Relaxed crystal structures

Ge3Se7 (R-3m), relaxed in r2SCAN+rVV10:
{"group": "R-3m", "cell": {"a": 3.671, "c": 61.42}, "sites": [["Ge", "3a", 0, 0, 0], ["Ge", "6c", 0, 0, 0.4299], ["Se", "3b", 0, 0, 0.5], ["Se", "6c", 0, 0, 0.0738], ["Se", "6c", 0, 0, 0.1929], ["Se", "6c", 0, 0, 0.3573]]}

Ge3Se7 (C2221), relaxed in r2SCAN+rVV10:
{"group": "C222_1", "cell": {"a": 5.7, "b": 68.006, "c": 5.707}, "sites": [["Ge", "4b", 0, 0.018, 0.25], ["Ge", "4b", 0.5, 0.0542, 0.25], ["Ge", "4b", 0.5, 0.0903, 0.75], ["Ge", "4b", 0, 0.1264, 0.75], ["Ge", "4b", 0, 0.1624, 0.25], ["Ge", "4b", 0.5, 0.199, 0.25], ["Se", "4a", 0.2522, 0, 0], ["Se", "8c", 0.25, 0.0361, 0.502], ["Se", "8c", 0.2478, 0.0722, 0], ["Se", "8c", 0.2499, 0.1083, 0.498], ["Se", "8c", 0.2525, 0.1444, -0.0002], ["Se", "8c", 0.2474, 0.1808, 0.5005], ["Se", "8c", 0.2531, 0.2157, 0.9783], ["Se", "4b", 0.5, 0.2356, 0.75]]}

Ge3Se7 (P-1), relaxed in r2SCAN+rVV10:
{"group": "P-1", "cell": {"a": 7.134, "b": 14.893, "c": 7.043, "alpha": 121.28, "beta": 109.6, "gamma": 92}, "sites": [["Ge", "2i", 0.0384, 0.0688, 0.9061], ["Ge", "2i", 0.9466, 0.3248, 0.1653], ["Ge", "2i", 0.4609, 0.2781, 0.1172], ["Se", "2i", 0.3324, 0.0862, 0.8315], ["Se", "2i", 0.1328, 0.1165, 0.3114], ["Se", "2i", 0.8151, 0.1594, 0.7756], ["Se", "2i", 0.3061, 0.3747, 0.392], ["Se", "2i", 0.792, 0.3154, 0.41], ["Se", "2i", 0.4845, 0.3427, 0.8744], ["Se", "2i", 0.8191, 0.4601, 1.1132]]}

Ge3Se7 (Cc), relaxed in r2SCAN+rVV10:
{"group": "Cc", "cell": {"a": 18.706, "b": 7.661, "c": 16.371, "beta": 111.46}, "sites": [["Ge", "4a", 0.2143, 0.3714, 0.1429], ["Ge", "4a", 0.432, 0.8524, 0.2982], ["Ge", "4a", 0.6421, 0.3965, 0.4267], ["Ge", "4a", 0.8645, 0.892, 0.5784], ["Ge", "4a", 0.0622, 0.3781, 0.7195], ["Ge", "4a", 0.292, 0.8774, 0.8606], ["Se", "4a", 0.0459, 0.8788, 0.1309], ["Se", "4a", 0.9146, 0.8446, 0.0381], ["Se", "4a", 0.3099, 0.3769, 0.2868], ["Se", "4a", 0.0856, 0.3753, 0.1395], ["Se", "4a", 0.5327, 0.7827, 0.4351], ["Se", "4a", 0.3073, 0.846, 0.3051], ["Se", "4a", 0.7335, 0.3906, 0.5749], ["Se", "4a", 0.5181, 0.4744, 0.4288], ["Se", "4a", 0.9543, 0.885, 0.7219], ["Se", "4a", 0.7342, 0.8784, 0.5673], ["Se", "4a", 0.1574, 0.3757, 0.8641], ["Se", "4a", 0.9406, 0.3793, 0.734], ["Se", "4a", 0.3859, 0.861, 0.0043], ["Se", "4a", 0.1637, 0.8601, 0.8492]]}

Ge3Se7 (C2), relaxed in r2SCAN+rVV10:
{"group": "C2", "cell": {"a": 11.271, "b": 5.77, "c": 34.647, "beta": 102.75}, "sites": [["Ge", "4c", 0.011, 0.0006, 0.0551], ["Ge", "4c", 0.374, 0.0005, 0.2019], ["Ge", "4c", 0.7343, -0.0011, 0.3488], ["Ge", "4c", 0.3516, 0.0006, 0.0918], ["Ge", "4c", 0.7145, 0, 0.2387], ["Ge", "4c", 0.0744, 0.0007, 0.3841], ["Se", "4c", 0.1813, 0.7519, 0.0735], ["Se", "4c", 0.5443, 0.7516, 0.2199], ["Se", "4c", 0.9041, 0.7497, 0.3679], ["Se", "4c", 0.3412, 0.2506, 0.037], ["Se", "4c", 0.7043, 0.2503, 0.1839], ["Se", "4c", 0.0632, 0.253, 0.3295], ["Se", "4c", 0.5213, 0.7506, 0.1099], ["Se", "4c", 0.8842, 0.7499, 0.2568], ["Se", "4c", 0.2434, 0.7493, 0.4036], ["Se", "2a", 0, 0.2492, 0], ["Se", "4c", 0.3625, 0.2494, 0.1469], ["Se", "4c", 0.7259, 0.2478, 0.2939], ["Se", "4c", 0.0771, 0.238, 0.4405], ["Se", "4c", 0.1553, 0.9903, 0.4932], ["Se", "2b", 0, 0.7323, 0.5]]}

Ge3Se7 (C2), relaxed in r2SCAN+rVV10:
{"group": "C2", "cell": {"a": 11.277, "b": 5.773, "c": 67.507, "beta": 93.43}, "sites": [["Ge", "4c", 0.9836, 0.0006, 0.0276], ["Ge", "4c", 0.2731, 0.0004, 0.1012], ["Ge", "4c", 0.5626, 0.0002, 0.1749], ["Ge", "4c", 0.8522, 0, 0.2485], ["Ge", "4c", 0.1421, -0.0004, 0.3221], ["Ge", "4c", 0.4294, -0.0015, 0.3958], ["Ge", "4c", 0.3059, 0.0006, 0.046], ["Ge", "4c", 0.5954, 0.0004, 0.1196], ["Ge", "4c", 0.8849, 0.0002, 0.1933], ["Ge", "4c", 0.1745, 0, 0.2669], ["Ge", "4c", 0.4643, -0.0009, 0.3406], ["Ge", "4c", 0.7521, 0.0001, 0.4136], ["Se", "4c", 0.1448, 0.7522, 0.0368], ["Se", "4c", 0.4343, 0.752, 0.1104], ["Se", "4c", 0.7238, 0.7518, 0.1841], ["Se", "4c", 0.0133, 0.7516, 0.2577], ["Se", "4c", 0.3034, 0.751, 0.3312], ["Se", "4c", 0.5898, 0.7495, 0.4053], ["Se", "4c", 0.323, 0.2506, 0.0185], ["Se", "4c", 0.6125, 0.2505, 0.0922], ["Se", "4c", 0.902, 0.2502, 0.1658], ["Se", "4c", 0.1915, 0.25, 0.2394], ["Se", "4c", 0.4815, 0.2494, 0.3131], ["Se", "4c", 0.7677, 0.253, 0.3862], ["Se", "4c", 0.4665, 0.7506, 0.0551], ["Se", "4c", 0.756, 0.7504, 0.1287], ["Se", "4c", 0.0455, 0.7502, 0.2024], ["Se", "4c", 0.3351, 0.75, 0.276], ["Se", "4c", 0.6249, 0.749, 0.3497], ["Se", "4c", 0.912, 0.7502, 0.4232], ["Se", "2a", 0, 0.2491, 0], ["Se", "4c", 0.2895, 0.249, 0.0736], ["Se", "4c", 0.579, 0.2488, 0.1473], ["Se", "4c", 0.8685, 0.2486, 0.2209], ["Se", "4c", 0.158, 0.2484, 0.2945], ["Se", "4c", 0.4483, 0.2468, 0.3682], ["Se", "4c", 0.7257, 0.2362, 0.4419], ["Se", "4c", 0.7937, 1.0061, 0.4686], ["Se", "4c", 0.6382, 0.7345, 0.473], ["Se", "4c", 0.4757, 0.9786, 0.4723], ["Se", "2b", 0.5, 0.2249, 0.5]]}

Ge3Se7 (P-1), relaxed in r2SCAN+rVV10:
{"group": "P-1", "cell": {"a": 7.155, "b": 13.836, "c": 7.52, "alpha": 63.95, "beta": 62.78, "gamma": 80.11}, "sites": [["Ge", "2i", 0.0905, 0.113, 0.9192], ["Ge", "2i", 0.7731, 0.3115, 0.0824], ["Ge", "2i", 0.2922, 0.2649, 0.0717], ["Se", "2i", 0.4202, 0.1491, 0.8897], ["Se", "2i", 0.8505, 0.995, 0.2736], ["Se", "2i", 0.9275, 0.2743, 0.7682], ["Se", "2i", 0.9308, 0.2255, 0.3276], ["Se", "2i", 0.4273, 0.2365, 0.3255], ["Se", "2i", 0.3621, 0.4435, 0.806], ["Se", "2i", 0.8006, 0.4997, 0.9024]]}

Ge3Se7 (P1), relaxed in r2SCAN+rVV10:
{"group": "P1", "cell": {"a": 6.351, "b": 5.766, "c": 67.31, "alpha": 90.08, "beta": 93.08, "gamma": 117.19}, "sites": [["Ge", "1a", 0.9672, 0.9842, 0.0276], ["Ge", "1a", 0.0337, 0.0169, 0.9722], ["Ge", "1a", 0.5447, 0.2732, 0.1014], ["Ge", "1a", 0.4561, 0.728, 0.8984], ["Ge", "1a", 0.1221, 0.562, 0.1752], ["Ge", "1a", 0.8782, 0.4391, 0.8246], ["Ge", "1a", 0.6995, 0.8508, 0.249], ["Ge", "1a", 0.3003, 0.1504, 0.7508], ["Ge", "1a", 0.2777, 0.1398, 0.3228], ["Ge", "1a", 0.7215, 0.8611, 0.677], ["Ge", "1a", 0.8512, 0.4242, 0.3966], ["Ge", "1a", 0.1485, 0.5741, 0.6032], ["Ge", "1a", 0.6112, 0.3059, 0.046], ["Ge", "1a", 0.3897, 0.6952, 0.9538], ["Ge", "1a", 0.1887, 0.5948, 0.1198], ["Ge", "1a", 0.812, 0.4063, 0.88], ["Ge", "1a", 0.7662, 0.8837, 0.1936], ["Ge", "1a", 0.2341, 0.1174, 0.8062], ["Ge", "1a", 0.3436, 0.1726, 0.2674], ["Ge", "1a", 0.6561, 0.8287, 0.7324], ["Ge", "1a", 0.9217, 0.4608, 0.3413], ["Ge", "1a", 0.0776, 0.5392, 0.6586], ["Ge", "1a", 0.4955, 0.7479, 0.4144], ["Ge", "1a", 0.5032, 0.2541, 0.5853], ["Se", "1a", 0.2881, 0.8959, 0.0369], ["Se", "1a", 0.7105, 0.6069, 0.9631], ["Se", "1a", 0.8655, 0.1848, 0.1107], ["Se", "1a", 0.1329, 0.318, 0.8893], ["Se", "1a", 0.443, 0.4737, 0.1845], ["Se", "1a", 0.555, 0.0291, 0.8155], ["Se", "1a", 0.0204, 0.7625, 0.2583], ["Se", "1a", 0.977, 0.7404, 0.7416], ["Se", "1a", 0.5989, 0.0513, 0.3319], ["Se", "1a", 0.398, 0.4508, 0.668], ["Se", "1a", 0.1705, 0.335, 0.4061], ["Se", "1a", 0.8269, 0.1645, 0.5935], ["Se", "1a", 0.6457, 0.5729, 0.0185], ["Se", "1a", 0.3543, 0.9278, 0.9814], ["Se", "1a", 0.2231, 0.8618, 0.0923], ["Se", "1a", 0.7766, 0.6388, 0.9076], ["Se", "1a", 0.8006, 0.1507, 0.1661], ["Se", "1a", 0.1988, 0.3499, 0.8338], ["Se", "1a", 0.3779, 0.4395, 0.2399], ["Se", "1a", 0.6209, 0.0612, 0.76], ["Se", "1a", 0.9562, 0.7282, 0.3137], ["Se", "1a", 0.0421, 0.7718, 0.6861], ["Se", "1a", 0.5282, 0.016, 0.3869], ["Se", "1a", 0.4718, 0.4916, 0.6128], ["Se", "1a", 0.9319, 0.2168, 0.0552], ["Se", "1a", 0.0681, 0.2839, 0.9447], ["Se", "1a", 0.5093, 0.5058, 0.129], ["Se", "1a", 0.4905, 0.9949, 0.8709], ["Se", "1a", 0.0868, 0.7946, 0.2028], ["Se", "1a", 0.9126, 0.7061, 0.7971], ["Se", "1a", 0.6642, 0.0834, 0.2766], ["Se", "1a", 0.3345, 0.4173, 0.7233], ["Se", "1a", 0.2421, 0.3714, 0.3504], ["Se", "1a", 0.7561, 0.1278, 0.6494], ["Se", "1a", 0.8119, 0.6541, 0.4242], ["Se", "1a", 0.1818, 0.8443, 0.5758], ["Se", "1a", 0.0011, 0.2498, -0.0001], ["Se", "1a", 0.5786, 0.5387, 0.0737], ["Se", "1a", 0.4235, 0.9608, 0.9261], ["Se", "1a", 0.1561, 0.8276, 0.1475], ["Se", "1a", 0.8457, 0.6718, 0.8523], ["Se", "1a", 0.7335, 0.1164, 0.2213], ["Se", "1a", 0.2678, 0.383, 0.7786], ["Se", "1a", 0.3107, 0.4052, 0.2952], ["Se", "1a", 0.6898, 0.0944, 0.7047], ["Se", "1a", 0.8891, 0.6927, 0.369], ["Se", "1a", 0.1101, 0.8034, 0.6308], ["Se", "1a", 0.448, 0.9619, 0.4427], ["Se", "1a", 0.5572, 0.5156, 0.5568], ["Se", "1a", 0.5086, 0.7299, 0.4693], ["Se", "1a", 0.3911, 0.2169, 0.5302], ["Se", "1a", 0.1836, 0.3194, 0.469], ["Se", "1a", 0.6895, 0.075, 0.5247], ["Se", "1a", 0.8767, 0.4327, 0.4755], ["Se", "1a", 0.0219, 0.4607, 0.5302], ["Se", "1a", 0.019, 0.7225, 0.5022]]}

Ge3Se7 (Cc), relaxed in r2SCAN+rVV10:
{"group": "Cc", "cell": {"a": 7.468, "b": 12.42, "c": 12.266, "beta": 89.7}, "sites": [["Ge", "4a", 0, 0.0378, 0], ["Ge", "4a", 0.1442, 0.1162, 0.2705], ["Ge", "4a", 0.2826, 0.2024, 0.5305], ["Se", "4a", 0.0278, 0.059, 0.8095], ["Se", "4a", 0.2247, 0.3891, 0.5592], ["Se", "4a", 0.2458, 0.1191, 0.0869], ["Se", "4a", 0.4186, 0.1468, 0.3648], ["Se", "4a", 0.434, 0.242, 0.8099], ["Se", "4a", 0.4742, 0.3527, 0.0446], ["Se", "4a", 0.484, 0.1299, 0.6605]]}

Ge3Se7 (Cc), relaxed in r2SCAN:
{"group": "Cc", "cell": {"a": 7.764, "b": 12.461, "c": 12.424, "beta": 90.37}, "sites": [["Ge", "4a", 0, 0.0338, 0], ["Ge", "4a", 0.1383, 0.1174, 0.2699], ["Ge", "4a", 0.2766, 0.2083, 0.5272], ["Se", "4a", 0.033, 0.0576, 0.8123], ["Se", "4a", 0.2293, 0.3959, 0.553], ["Se", "4a", 0.2337, 0.118, 0.0885], ["Se", "4a", 0.4023, 0.1516, 0.3635], ["Se", "4a", 0.4308, 0.2433, 0.8046], ["Se", "4a", 0.4804, 0.348, 0.043], ["Se", "4a", 0.4723, 0.1343, 0.655]]}
